Relaxed crystal structures

BaSe3S4 (P3), relaxed in r2SCAN+rVV10:
{"group": "P3", "cell": {"a": 13.217, "c": 4.403}, "sites": [["Ba", "3d", 0.2302, 0.0446, 0], ["S", "3d", 0.1246, 0.1564, 0.5119], ["S", "3d", 0.3823, 0.0211, 0.505], ["S", "3d", 0.2837, 0.2997, 0.6381], ["S", "3d", 0.4816, 0.1918, 0.6422], ["Se", "3d", 0.4293, 0.3025, 0.3761], ["Se", "3d", 0.2733, 0.7859, -0.0628], ["Se", "3d", 0.4552, 0.8494, 0.183]]}

BaSe3S4 (P3), relaxed in PBEsol:
{"group": "P3", "cell": {"a": 12.998, "c": 4.389}, "sites": [["Ba", "3d", 0.2312, 0.0477, 0], ["S", "3d", 0.1191, 0.1539, 0.5157], ["S", "3d", 0.379, 0.0159, 0.5036], ["S", "3d", 0.281, 0.3007, 0.6399], ["S", "3d", 0.4812, 0.19, 0.6383], ["Se", "3d", 0.4293, 0.3046, 0.3724], ["Se", "3d", 0.2723, 0.7881, -0.0612], ["Se", "3d", 0.4578, 0.8533, 0.1908]]}

RaSe3S4 (P3), relaxed in r2SCAN+rVV10:
{"group": "P3", "cell": {"a": 13.331, "c": 4.494}, "sites": [["Ra", "3d", 0.231, 0.0369, 0], ["S", "3d", 0.1295, 0.1577, 0.507], ["S", "3d", 0.3891, 0.0134, 0.5], ["Se", "3d", 0.3008, 0.3162, 0.5813], ["Se", "3d", 0.4953, 0.1991, 0.5952], ["S", "3d", 0.4266, 0.2906, 0.3147], ["Se", "3d", 0.2749, 0.778, -0.1035], ["S", "3d", 0.4454, 0.837, 0.1187]]}

BaSe3S4 (P-1), relaxed in r2SCAN+rVV10:
{"group": "P-1", "cell": {"a": 9.695, "b": 9.914, "c": 5.253, "alpha": 82.56, "beta": 91.13, "gamma": 60.24}, "sites": [["Ba", "2i", 0.0168, 0.7426, 0.7439], ["S", "2i", 0.1094, 0.8822, 0.2269], ["S", "2i", 0.106, 0.5127, 0.2974], ["S", "2i", 0.3154, 0.6785, 0.3872], ["S", "2i", 0.3103, 0.5122, 0.1882], ["Se", "2i", 0.745, 0.8763, 1.1978], ["Se", "2i", 0.5548, 0.1461, 0.1938], ["Se", "2i", 0.5729, 0.7668, 0.2242]]}
